Relaxed surfaces of Lu3Au3Bi4 (I-43d)

Miller indices refer to the conventional cell with roughly a = 10.0 Å. A slab's termination, or an adsorbate's site, needn't be the most stable one. Unless it was free, the lattice is the bulk crystal's, which may come from another functional.

A (110) slab (12 Au, 16 Bi and 12 Lu atoms), relaxed in r2SCAN:
40
Lattice="8.6681 0 0 -2.8894 8.1723 0 0 0 29.3949" pbc="T T F"
Bi 7.467 0.135 7.537
Bi 2.549 3.283 8.492
Au 5.571 1.829 8.747
Lu 4.686 5.46 9.051
Lu -0.245 2.443 9.421
Bi -0.808 5.547 9.571
Au 1.91 6.056 9.624
Au -2.373 7.861 9.991
Lu 3.363 0.608 10.341
Bi 5.24 3.336 11.211
Bi 3.664 7.632 11.185
Au -0.715 3.847 11.989
Lu 2.18 4.514 12.024
Bi 0.728 1.354 12.35
Lu 6.271 6.14 12.856
Au 3.454 2.007 13.044
Bi 0.697 7.373 13.336
Lu 6.364 1.522 13.778
Au 3.404 6.659 13.849
Bi 0.046 4.116 14.71
Bi 4.38 4.116 14.685
Au -0.93 6.659 15.546
Lu 2.03 1.522 15.616
Bi 5.031 7.373 16.059
Au 7.788 2.007 16.351
Lu 1.937 6.14 16.539
Bi 5.062 1.354 17.045
Au 3.619 3.847 17.406
Lu 6.514 4.514 17.371
Bi 0.906 3.336 18.184
Bi -0.67 7.632 18.209
Lu 7.697 0.608 19.054
Au 1.961 7.861 19.404
Bi 3.526 5.547 19.824
Au 6.244 6.056 19.771
Lu 4.089 2.443 19.974
Lu 0.352 5.46 20.344
Au 1.237 1.829 20.648
Bi 6.884 3.283 20.903
Bi 3.133 0.135 21.858

A (110) slab (12 Au, 16 Bi and 12 Lu atoms), relaxed in r2SCAN with the first 16 atoms held:
40
Lattice="8.6681 0 0 -2.8894 8.1723 0 0 0 28.5102" pbc="T T F"
Au -0.722 3.575 12.043
Lu 2.167 4.597 12.043
Bi 0.912 1.289 12.464
Au 3.612 2.043 12.928
Lu -2.167 6.129 12.928
Bi 0.912 7.419 13.392
Lu 6.501 1.532 13.813
Au 3.612 6.64 13.813
Bi 0.154 4.086 14.697
Bi 4.488 4.086 14.697
Lu 2.167 1.532 15.582
Au -0.722 6.64 15.582
Bi 5.246 7.419 16.003
Au -0.722 2.043 16.467
Lu 2.167 6.129 16.467
Bi 5.246 1.289 16.931
Bi 2.925 8.079 7.306
Bi -2.664 8.02 7.397
Au 5.252 2.222 8.703
Bi 2.426 3.346 8.738
Lu 4.822 5.55 8.945
Au 2.065 6.219 9.434
Lu -0.565 2.039 9.504
Bi -0.554 5.315 9.706
Au -2.098 7.642 10.246
Lu 3.522 0.512 10.305
Bi 5.257 3.517 11.216
Bi 3.815 7.656 11.205
Au 3.89 3.834 17.443
Lu 6.681 4.534 17.358
Bi 1.158 3.356 18.008
Bi -0.502 7.646 18.44
Lu 7.928 0.606 19.095
Au 2.252 7.679 19.279
Lu 4.053 2.142 19.865
Bi 3.794 5.445 19.912
Au 6.523 5.881 19.853
Lu 0.629 5.071 20.295
Au 1.318 2.193 20.792
Bi 6.85 3.165 20.908

A (110) slab (12 Au, 16 Bi and 12 Lu atoms), relaxed in r2SCAN with the first 16 atoms held:
40
Lattice="8.6681 0 0 -2.8894 8.1723 0 0 0 28.5102" pbc="T T F"
Au -0.722 3.575 12.043
Lu 2.167 4.597 12.043
Bi 0.912 1.289 12.464
Au 3.612 2.043 12.928
Lu -2.167 6.129 12.928
Bi 0.912 7.419 13.392
Lu 6.501 1.532 13.813
Au 3.612 6.64 13.813
Bi 0.154 4.086 14.697
Bi 4.488 4.086 14.697
Lu 2.167 1.532 15.582
Au -0.722 6.64 15.582
Bi 5.246 7.419 16.003
Au -0.722 2.043 16.467
Lu 2.167 6.129 16.467
Bi 5.246 1.289 16.931
Bi 2.9 8.094 7.317
Bi -2.689 8.02 7.394
Au 5.231 2.243 8.706
Bi 2.414 3.354 8.719
Lu 4.812 5.552 8.944
Au 2.056 6.217 9.443
Lu -0.575 2.053 9.494
Bi -0.569 5.326 9.717
Au -2.112 7.656 10.239
Lu 3.511 0.525 10.296
Bi 5.257 3.527 11.226
Bi 3.8 7.664 11.202
Lu 6.739 4.555 17.287
Au 3.963 3.896 17.476
Bi 1.236 3.247 18.018
Bi -0.596 7.482 18.615
Lu 7.914 0.559 19.032
Au 2.204 7.587 19.193
Lu 4.153 2.202 19.903
Bi 3.981 5.531 19.922
Au -1.82 5.297 19.993
Lu 0.924 4.759 20.434
Au 1.544 2.053 20.975
Bi 6.985 2.755 21.198

A (211) slab (18 Au, 24 Bi and 18 Lu atoms), relaxed in r2SCAN with the first 20 atoms held:
60
Lattice="8.6681 0 0 0 14.1549 0 0 0 26.7199" pbc="T T F"
Bi 2.356 8.383 11.706
Bi 6.69 12.85 11.706
Lu 7.946 9.732 11.949
Lu 3.612 11.501 11.949
Lu 5.056 1.769 12.46
Lu 0.722 5.308 12.46
Au 5.056 8.847 12.46
Au 0.722 12.386 12.46
Au 2.167 2.654 12.971
Au 6.501 4.423 12.971
Bi 8.135 2.233 13.749
Bi 3.801 4.844 13.749
Bi 2.356 0 13.967
Bi 6.69 7.077 13.967
Au 0.722 7.962 13.992
Au 5.056 13.27 13.992
Bi 1.599 10.616 14.503
Bi 5.933 10.616 14.503
Lu 3.612 7.962 15.014
Lu 7.946 13.27 15.014
Bi 7.673 1.093 7.25
Bi 3.339 5.985 7.25
Au 1.548 1.639 8.299
Lu 5.05 2.747 8.262
Lu 0.716 4.33 8.262
Au 5.882 5.438 8.299
Lu 2.283 8.817 8.731
Lu 6.617 12.415 8.731
Au 8.149 9.775 9.045
Au 3.815 11.457 9.045
Bi 3.806 0.092 9.436
Bi 8.14 6.985 9.436
Bi 5.403 9.221 9.402
Bi 1.069 12.011 9.402
Au 6.616 0.933 9.976
Au 2.282 6.144 9.976
Bi 2.891 3.411 10.377
Bi 7.225 3.667 10.377
Lu 0.715 0.83 11.017
Lu 5.049 6.247 11.017
Bi 5.35 1.363 15.671
Bi 1.016 5.715 15.671
Lu 2.29 2.711 16.062
Lu 6.624 4.366 16.062
Au 8.265 1.756 16.515
Au 3.931 5.322 16.515
Lu 7.901 8.926 16.489
Lu 3.567 12.306 16.489
Au 4.897 9.668 16.998
Au 0.562 11.564 16.998
Au 3.51 0.708 17.832
Au 7.844 6.37 17.832
Bi 2.142 9.263 18.069
Bi 6.476 11.969 18.069
Bi 5.204 7.218 18.29
Bi 0.87 14.014 18.29
Lu 6.366 1.059 18.54
Lu 2.032 6.019 18.54
Bi 4.002 3.484 18.824
Bi 8.336 3.593 18.824

A (310) slab (24 Au, 32 Bi and 24 Lu atoms), relaxed in r2SCAN with the first 28 atoms held:
80
Lattice="10.009 0 0 -5.0045 15.8257 0 0 0 27.9005" pbc="T T F"
Bi 9.086 0.999 12.387
Lu 2.502 1.978 12.368
Lu 5.005 5.935 12.368
Bi 6.584 8.912 12.387
Bi 0.923 11.493 12.556
Au -3.753 15.034 12.763
Lu 1.251 15.034 12.763
Bi 5.928 2.75 12.971
Bi 1.579 5.331 13.14
Bi 4.081 13.244 13.14
Lu 0 8.308 13.159
Lu -2.502 12.265 13.159
Au 7.507 6.726 13.95
Au 5.005 10.682 13.95
Bi 3.425 8.328 14.138
Lu -1.251 3.956 14.346
Au 3.753 3.956 14.346
Bi -1.579 15.411 14.553
Au 7.507 1.187 14.742
Au 0 13.056 14.742
Lu 2.502 11.474 15.533
Lu 5.005 15.43 15.533
Bi 1.579 2.581 15.552
Bi -0.923 10.494 15.552
Bi 5.928 5.163 15.721
Au 1.251 8.704 15.928
Lu 6.256 8.704 15.928
Bi 5.928 12.246 16.136
Bi -0.088 3.455 7.162
Bi 7.477 5.21 7.193
Au -3.856 15.123 7.83
Au -0.569 6.872 8.133
Au 8.944 0.965 8.347
Bi 2.412 11.169 8.403
Au 5.035 9.738 8.798
Bi 4.072 7.131 9.019
Lu 1.593 1.822 9.128
Bi 1.628 15.273 9.073
Bi -3.248 11.842 9.337
Bi 4.111 3.437 9.501
Lu 7.281 8.147 9.508
Lu 1.51 5.317 9.744
Bi 0.694 8.887 9.693
Lu -0.166 12.53 9.654
Au 6.193 5.43 9.776
Lu 7.536 2.793 10.008
Lu 4.913 14.387 10.183
Bi -1.89 15.002 10.582
Au 2.487 13.03 10.699
Au 5.18 1.085 10.87
Au -1.347 10.365 11.159
Au 0.243 3.347 11.262
Lu 3.737 10.255 11.272
Bi -1.512 5.73 11.401
Au 2.562 7.545 11.488
Bi -0.832 6.826 16.165
Bi 1.613 14.784 16.157
Lu 4.935 1.873 16.252
Lu 2.72 5.892 16.606
Au 0.235 4.421 17.133
Au 2.369 0.31 17.203
Bi 8.509 2.116 17.338
Lu -1.334 13.565 17.438
Au 3.596 13.325 17.547
Bi 3.272 8.822 17.861
Au -2.43 10.548 17.907
Au 5.353 6.913 17.979
Lu 7.581 5.167 18.454
Lu -0.169 8.584 18.621
Au 6.077 2.584 18.714
Lu 2.043 2.857 18.829
Lu 4.849 11.21 18.938
Lu 2.336 15.595 18.971
Bi -4.373 14.697 19.108
Bi 1.134 12.824 19.402
Bi 4.181 0.521 19.47
Bi 4.385 4.664 19.464
Bi 0.484 5.607 19.708
Bi 6.796 8.693 19.81
Au 1.946 10.308 19.762

A (332) slab (30 Au, 40 Bi and 30 Lu atoms), relaxed in r2SCAN with the first 36 atoms held:
100
Lattice="14.1549 0 0 0 16.5981 0 0 0 25.7828" pbc="T T F"
Au 5.308 3.395 11.088
Lu 12.386 3.395 11.088
Lu 1.769 11.694 11.088
Au 8.847 11.694 11.088
Lu 2.654 1.886 11.354
Lu 11.501 10.185 11.354
Bi 7.077 5.56 11.595
Bi 7.077 13.859 11.595
Bi 5.772 0.674 11.761
Bi 8.383 8.973 11.761
Lu 0.885 7.167 11.888
Lu 13.27 15.466 11.888
Au 0.885 4.15 12.421
Bi 3.539 5.164 12.434
Au 13.27 12.449 12.421
Bi 10.616 13.463 12.434
Bi 9.311 2.937 12.828
Bi 4.844 11.236 12.828
Au 11.501 1.132 12.955
Au 2.654 9.431 12.955
Lu 5.308 7.922 13.222
Au 12.386 7.922 13.222
Au 1.769 16.221 13.222
Lu 8.847 16.221 13.222
Lu 9.732 6.413 13.488
Lu 4.423 14.712 13.488
Bi 0 1.787 13.729
Bi 0 10.086 13.729
Bi 12.85 5.201 13.895
Bi 1.305 13.5 13.895
Lu 6.193 3.395 14.022
Lu 7.962 11.694 14.022
Au 6.193 0.377 14.555
Bi 3.539 1.392 14.568
Au 7.962 8.676 14.555
Bi 10.616 9.691 14.568
Bi 10.078 4.543 7.808
Bi 4.077 12.842 7.808
Bi 5.025 2.729 8.264
Au 12.728 3.74 8.299
Bi 9.13 11.028 8.264
Au 1.427 12.039 8.299
Lu 13.029 6.547 8.354
Lu 1.125 14.847 8.354
Au 2.893 0.851 8.69
Au 11.262 9.15 8.69
Bi 14.085 1.058 8.945
Bi 0.07 9.357 8.945
Au 1.713 7.028 9.204
Lu 8.994 7.292 9.22
Au 12.442 15.327 9.204
Lu 5.16 15.591 9.22
Bi 1.212 4.286 9.4
Bi 12.943 12.585 9.4
Lu 4.44 5.728 9.529
Lu 9.715 14.027 9.529
Lu 7.849 2.462 9.831
Lu 6.306 10.761 9.831
Au 6.296 7.866 9.894
Au 7.859 16.165 9.894
Bi 10.584 0.642 10.176
Bi 3.571 8.941 10.176
Au 9.66 4.684 10.636
Au 4.494 12.983 10.636
Bi 11.644 6.73 10.87
Bi 2.511 15.029 10.87
Bi 2.318 7.438 14.863
Bi 11.837 15.737 14.863
Au 4.493 5.464 15.071
Au 9.662 13.763 15.071
Lu 1.752 4.17 15.295
Au 9.032 4.225 15.332
Au 5.123 12.524 15.332
Lu 12.403 12.469 15.295
Lu 11.579 2.711 15.63
Lu 2.576 11.01 15.63
Bi 7.137 6.251 15.938
Bi 7.018 14.55 15.938
Lu 13.306 7.669 16.099
Lu 0.849 15.968 16.099
Bi 7.959 1.7 16.492
Bi 6.196 9.999 16.492
Au 13.527 4.786 16.721
Au 0.628 13.085 16.721
Lu 4.827 0.106 17.024
Lu 9.328 8.405 17.024
Au 2.201 1.726 17.081
Lu 4.382 7.5 17.134
Au 11.954 10.026 17.081
Lu 9.773 15.799 17.134
Bi 10.744 5.722 17.166
Bi 3.411 14.021 17.166
Au 12.424 0.428 17.342
Au 1.731 8.727 17.342
Bi 3.829 4.387 17.706
Bi 10.326 12.686 17.706
Bi 13.959 2.467 18.35
Bi 0.196 10.766 18.35
Bi 1.339 6.085 18.457
Bi 12.816 14.384 18.457

A (100) slab (18 Au, 24 Bi and 18 Lu atoms), relaxed in r2SCAN:
60
Lattice="10.009 0 0 0 10.009 0 0 0 30.2536" pbc="T T F"
Bi 0.654 1.128 8.182
Lu 7.603 1.71 8.275
Bi 8.764 4.492 8.389
Au 2.126 8.834 8.365
Au 4.969 2.615 8.463
Bi 3.459 6.454 8.903
Bi 6.685 8.514 9.008
Lu 9.677 7.411 9.182
Lu 4.006 0.123 10.146
Au 1.225 5.15 10.109
Au 8.873 0.017 10.24
Lu 6.149 4.753 10.258
Bi 3.288 3.337 10.837
Au 4.992 7.455 11.138
Bi 6.639 1.582 11.202
Lu 0.022 2.596 11.234
Bi 1.045 9.072 11.716
Bi 9.083 5.856 11.826
Lu 2.595 6.218 12.48
Au 2.591 1.245 12.632
Lu 7.551 8.75 12.591
Au 7.485 3.751 12.812
Bi 5.912 5.993 13.486
Bi 4.21 9.068 13.458
Lu 5.022 2.48 13.926
Au 0.135 7.506 13.89
Bi 1.675 3.437 14.141
Bi 8.526 1.561 14.229
Lu 1.352 0 15.127
Au 6.325 0 15.127
Au 3.804 5.005 15.127
Lu 8.89 5.005 15.127
Bi 8.526 8.448 16.025
Bi 1.675 6.572 16.112
Lu 5.022 7.529 16.328
Au 0.135 2.503 16.364
Bi 4.21 0.941 16.796
Bi 5.912 4.016 16.767
Au 7.485 6.258 17.442
Au 2.591 8.764 17.622
Lu 7.551 1.259 17.662
Lu 2.595 3.791 17.774
Bi 9.083 4.153 18.428
Bi 1.045 0.937 18.537
Lu 0.022 7.413 19.02
Au 4.992 2.554 19.116
Bi 6.639 8.427 19.052
Bi 3.288 6.672 19.416
Lu 6.149 5.256 19.996
Au 8.873 9.992 20.013
Au 1.225 4.859 20.145
Lu 4.006 9.886 20.108
Lu 9.677 2.598 21.071
Bi 6.685 1.495 21.246
Bi 3.459 3.555 21.351
Au 4.969 7.394 21.79
Au 2.126 1.175 21.888
Bi 8.764 5.517 21.864
Lu 7.603 8.299 21.978
Bi 0.654 8.881 22.072

A (111) slab (24 Au, 32 Bi and 24 Lu atoms), relaxed in r2SCAN with the first 30 atoms held:
80
Lattice="14.1549 0 0 7.0775 12.2585 0 0 0 26.2292" pbc="T T F"
Bi 7.077 4.086 11.386
Au 15.04 2.554 11.954
Lu 15.04 5.618 11.954
Lu 11.501 8.683 11.954
Au 8.847 10.215 11.954
Lu 15.924 10.215 11.954
Au 18.578 11.748 11.954
Bi 9.311 1.289 12.143
Bi 3.539 3.55 12.143
Bi 8.383 7.419 12.143
Bi 0 0 12.83
Lu 6.193 1.532 13.399
Lu 9.732 4.597 13.399
Lu 5.308 6.129 13.399
Au 12.386 6.129 13.399
Au 16.809 7.662 13.399
Au 13.27 10.726 13.399
Bi 12.85 3.333 13.588
Bi 18.999 9.462 13.588
Bi 10.616 11.723 13.588
Bi 14.155 8.172 14.275
Lu 11.501 0.511 14.843
Lu 1.769 2.043 14.843
Au 8.847 2.043 14.843
Au 4.423 3.575 14.843
Au 7.962 6.64 14.843
Lu 7.962 9.705 14.843
Bi 16.388 5.376 15.033
Bi 10.616 7.637 15.033
Bi 15.46 11.505 15.033
Bi 5.121 1.863 7.511
Bi 9.981 3.504 7.511
Bi 6.13 6.892 7.511
Au 3.021 0.022 7.868
Au 12.626 2.606 7.868
Au 5.586 9.631 7.868
Bi 0 0 8.291
Lu 13.164 5.414 8.255
Lu 17.039 8.694 8.255
Lu 12.261 10.41 8.255
Au 15.914 6.065 8.926
Au 11.451 7.703 8.926
Au 15.1 10.749 8.926
Lu 7.928 1.423 9.126
Bi 15.345 3.204 9.072
Lu 4.346 4.681 9.126
Lu 8.959 6.154 9.126
Bi 9.257 9.626 9.072
Bi 17.863 11.687 9.072
Bi 14.155 8.172 9.927
Au 5.248 2.125 10.367
Au 9.691 3.482 10.367
Au 6.294 6.651 10.367
Lu 2.593 0.551 10.608
Lu 12.381 1.97 10.608
Lu 6.258 9.737 10.608
Bi 11.712 5.396 10.813
Bi 17.781 7.445 10.813
Bi 12.972 11.676 10.813
Bi 7.077 4.086 15.87
Au 13.358 2.375 16.225
Lu 13.133 5.393 16.223
Lu 17.073 8.677 16.223
Lu 12.259 10.447 16.223
Au 19.574 10.381 16.225
Au 9.533 11.761 16.225
Bi 4.749 1.441 16.916
Bi 10.533 3.393 16.916
Bi 5.95 7.425 16.916
Lu 8.151 1.16 17.401
Lu 4.006 4.62 17.401
Lu 9.075 6.479 17.401
Bi 0 0 17.505
Au 15.717 6.509 17.59
Au 11.933 7.652 17.59
Au 14.815 10.357 17.59
Bi 15.234 3.617 18.066
Bi 9.67 9.516 18.066
Bi 17.561 11.384 18.066
Bi 14.155 8.172 19.119

A (321) slab (24 Au, 32 Bi and 24 Lu atoms), relaxed in r2SCAN with the first 34 atoms held:
80
Lattice="8.6681 0 0 -2.8894 21.622 0 0 0 25.7484" pbc="T T F"
Au 5.056 14.865 10.964
Lu 3.612 17.568 10.964
Lu 5.056 0.386 11.298
Lu 6.501 5.792 11.298
Bi 0.154 8.494 11.298
Bi 4.488 8.494 11.298
Au -0.722 11.197 11.298
Au 0.722 16.603 11.298
Bi 5.246 12.071 11.441
Lu 0.722 2.124 11.633
Bi 3.801 3.494 11.649
Bi 2.356 14.305 11.649
Au -0.722 21.043 11.633
Bi -1.978 16.869 12.142
Au 6.501 2.896 12.301
Lu 2.167 11.004 12.301
Bi 0.912 19.02 12.778
Lu 2.167 6.371 12.97
Au 3.612 19.885 12.97
Bi -0.533 13.007 13.48
Au -0.722 7.143 13.639
Lu 6.501 9.846 13.639
Bi 3.043 0.772 13.973
Bi 7.377 0.772 13.973
Au 2.167 3.475 13.973
Au 3.612 8.88 13.973
Lu 5.056 14.286 13.973
Lu -2.167 19.691 13.973
Bi -0.533 4.348 14.116
Bi 5.246 6.583 14.324
Au 2.167 13.321 14.308
Lu 0.722 16.023 14.308
Bi 3.801 17.394 14.324
Bi 0.912 9.146 14.817
Bi 4.885 6.555 7.764
Au 0.641 13.869 8.104
Bi 5.903 15.538 8.246
Lu 7.758 0.174 8.332
Bi 2.536 19.757 8.445
Au 4.986 1.029 8.535
Bi 1.517 16.495 8.465
Bi 2.324 0.253 8.554
Lu 3.618 3.674 8.621
Bi 0.656 11.125 8.7
Au 0.878 2.625 8.808
Lu 2.406 8.261 8.948
Lu 3.41 13.645 8.86
Au 5.574 18.293 8.922
Au 7.366 7.291 8.969
Lu 6.348 9.887 9.24
Au 3.683 10.789 9.186
Bi 6.778 3.077 9.27
Bi 0.892 5.372 9.512
Lu -0.313 18.798 9.689
Au 3.653 5.992 10.368
Lu -0.8 14.174 10.488
Bi 5.343 20.469 10.881
Lu 4.978 3.227 15.019
Au -2.016 16.622 15.011
Bi 3.827 11.268 15.54
Au 6.554 12.032 15.654
Lu 2.239 20.415 15.7
Lu 0.839 1.988 16.207
Au -0.74 20.867 16.229
Lu 0.663 11.707 16.366
Bi 2.489 5.057 16.464
Lu -0.359 6.812 16.532
Au 2.043 17.547 16.53
Au 6.485 1.449 16.693
Lu 3.851 8.165 16.743
Au 5.614 5.455 16.891
Bi 2.537 14.601 16.896
Bi -0.598 18.2 17.046
Bi 5.787 14.606 17.056
Lu 4.913 17.673 17.137
Bi 5.22 20.71 17.349
Bi 6.786 9.618 17.363
Bi 3.78 1.224 17.594
Au 1.318 8.828 17.83
Bi 7.469 3.787 18.08

A (411) slab (30 Au, 40 Bi and 30 Lu atoms), relaxed in r2SCAN with the first 38 atoms held:
100
Lattice="14.1549 0 0 -7.0775 15.0136 0 0 0 27.6255" pbc="T T F"
Lu 11.501 4.17 11.749
Au -0.885 11.677 11.749
Bi 7.077 10.098 12.169
Au 2.654 5.839 12.338
Lu -6.193 13.345 12.338
Bi 12.85 1.142 12.353
Bi 2.233 8.649 12.353
Bi -3.539 10.973 12.479
Lu 1.769 2.919 12.633
Au 8.847 2.919 12.633
Lu 9.732 0 12.928
Au 7.962 7.507 12.928
Bi 0 5.928 13.349
Au 4.423 1.668 13.518
Bi 4.844 4.478 13.532
Lu -0.885 9.175 13.518
Bi 1.305 11.985 13.532
Bi 10.616 6.802 13.658
Lu -1.769 13.762 13.813
Au 5.308 13.762 13.813
Au -0.885 3.336 14.108
Lu 4.423 10.843 14.108
Bi 7.077 1.757 14.528
Bi 2.233 0.308 14.712
Lu 7.962 5.005 14.697
Bi 5.772 7.814 14.712
Au -4.423 12.511 14.697
Bi 10.616 2.632 14.838
Au 1.769 9.592 14.992
Lu 8.847 9.592 14.992
Lu 2.654 6.673 15.287
Au 0.885 14.179 15.287
Bi 7.077 12.6 15.708
Lu 13.27 0.834 15.877
Bi 1.305 3.644 15.891
Au -2.654 8.341 15.877
Bi -2.233 11.151 15.891
Bi 3.539 13.475 16.017
Bi 5.767 2.94 7.366
Bi 8.847 9.83 7.665
Au 0.624 5.605 7.952
Au 9.353 7.058 8.084
Bi 6.575 7.476 8.102
Lu 8.604 4.312 8.358
Bi -2.257 6.025 8.589
Bi -5.98 13.659 8.636
Bi 3.3 9.127 8.653
Lu 2.938 2.031 8.793
Au 5.441 0.678 8.912
Au 11.422 3.295 9.034
Lu 6.176 10.479 9.045
Bi 0.05 3.157 9.435
Lu 12.464 0.38 9.458
Au 5.99 4.759 9.617
Bi 3.194 4.969 9.672
Bi -1.203 9.655 9.719
Lu -2.838 12.537 9.74
Bi 9.314 1.71 9.9
Lu 0.897 7.318 9.997
Au 8.818 11.283 10.193
Au 2.691 13.972 10.168
Lu 1.764 11.157 10.482
Lu 9.778 8.424 10.589
Au 0.947 0.712 10.66
Bi -0.049 14.127 10.654
Bi 4.91 12.691 11.12
Lu 6.286 2.4 11.207
Bi 8.297 5.319 11.212
Au 4.406 9.896 11.237
Bi 3.624 0.173 11.28
Au -1.797 7.12 11.294
Lu 5.296 7.117 11.274
Au 5.22 5.321 16.199
Lu -1.821 5.423 16.194
Lu 4.375 2.587 16.38
Au 6.234 10.016 16.426
Lu 0.967 11.615 16.788
Au 9.684 4.275 16.908
Bi -0.099 8.496 17.129
Lu 8.969 1.396 17.179
Au 1.858 1.194 17.404
Lu -4.035 13.575 17.425
Bi 9.433 7.046 17.46
Bi 3.521 9.587 17.472
Au 0.668 5.873 17.616
Bi -0.882 14.035 17.696
Lu 6.153 7.431 17.858
Au 11.66 0.127 18.084
Bi 7.163 4.358 18.169
Lu 5.5 12.232 18.221
Au 6.313 1.718 18.315
Lu -3.266 9.68 18.349
Bi 3.435 5.627 18.536
Bi 11.554 2.892 18.709
Lu 0.458 3.322 18.84
Bi 7.821 9.87 18.915
Au 8.128 12.594 19.313
Bi 0.026 0.157 19.414
Bi 3.518 2.581 19.432
Au -3.233 12.146 19.723

A (411) slab (30 Au, 40 Bi and 30 Lu atoms), relaxed in r2SCAN with the first 38 atoms held:
100
Lattice="14.1549 0 0 -7.0775 15.0136 0 0 0 27.6255" pbc="T T F"
Lu 11.501 4.17 11.749
Au -0.885 11.677 11.749
Bi 7.077 10.098 12.169
Au 2.654 5.839 12.338
Lu -6.193 13.345 12.338
Bi 12.85 1.142 12.353
Bi 2.233 8.649 12.353
Bi -3.539 10.973 12.479
Lu 1.769 2.919 12.633
Au 8.847 2.919 12.633
Lu 9.732 0 12.928
Au 7.962 7.507 12.928
Bi 0 5.928 13.349
Au 4.423 1.668 13.518
Bi 4.844 4.478 13.532
Lu -0.885 9.175 13.518
Bi 1.305 11.985 13.532
Bi 10.616 6.802 13.658
Lu -1.769 13.762 13.813
Au 5.308 13.762 13.813
Au -0.885 3.336 14.108
Lu 4.423 10.843 14.108
Bi 7.077 1.757 14.528
Bi 2.233 0.308 14.712
Lu 7.962 5.005 14.697
Bi 5.772 7.814 14.712
Au -4.423 12.511 14.697
Bi 10.616 2.632 14.838
Au 1.769 9.592 14.992
Lu 8.847 9.592 14.992
Lu 2.654 6.673 15.287
Au 0.885 14.179 15.287
Bi 7.077 12.6 15.708
Lu 13.27 0.834 15.877
Bi 1.305 3.644 15.891
Au -2.654 8.341 15.877
Bi -2.233 11.151 15.891
Bi 3.539 13.475 16.017
Bi 5.882 2.894 7.283
Bi 9.003 9.747 7.75
Bi -0.045 2.056 7.84
Au 9.538 6.943 8.15
Bi 6.715 7.38 8.069
Lu 8.717 4.231 8.414
Au 0.681 4.688 8.588
Bi 3.337 9.062 8.637
Lu 2.941 2.202 8.672
Bi -2.01 5.864 8.718
Bi -6.001 13.548 8.681
Au 5.371 0.736 8.924
Lu 6.241 10.356 9.021
Au 11.706 3.12 9.102
Lu 12.399 0.162 9.475
Au 6.077 4.688 9.491
Bi -1.19 9.625 9.737
Bi 3.23 4.929 9.795
Lu -2.893 12.559 9.767
Bi 9.434 1.692 9.972
Lu 0.909 7.208 9.992
Au 8.814 11.235 10.234
Au 2.606 13.891 10.197
Au 0.879 0.901 10.487
Lu 1.746 11.092 10.456
Lu 9.827 8.385 10.639
Bi -0.117 14.158 10.661
Bi 4.86 12.62 11.147
Bi 3.523 0.253 11.212
Lu 6.289 2.379 11.232
Bi 8.275 5.307 11.232
Lu 5.316 7.093 11.21
Au 4.428 9.836 11.212
Au -1.758 7.135 11.338
Au 5.239 5.324 16.195
Lu -1.82 5.412 16.219
Lu 4.367 2.594 16.378
Au 6.235 10.015 16.426
Lu 0.949 11.61 16.783
Au 9.679 4.271 16.907
Bi -0.088 8.492 17.118
Lu 8.968 1.394 17.183
Au 1.848 1.195 17.403
Lu -4.047 13.574 17.427
Bi 9.435 7.045 17.461
Bi 3.521 9.592 17.466
Au 0.641 5.863 17.65
Bi -0.894 14.036 17.686
Lu 6.158 7.428 17.859
Au 11.66 0.125 18.085
Bi 7.162 4.353 18.172
Lu 5.495 12.234 18.221
Au 6.307 1.715 18.309
Lu -3.257 9.678 18.347
Bi 3.431 5.628 18.514
Bi 11.534 2.884 18.723
Lu 0.436 3.32 18.842
Bi 7.83 9.869 18.906
Au 8.12 12.59 19.322
Bi 0.027 0.154 19.416
Bi 3.512 2.578 19.42
Au -3.239 12.145 19.722
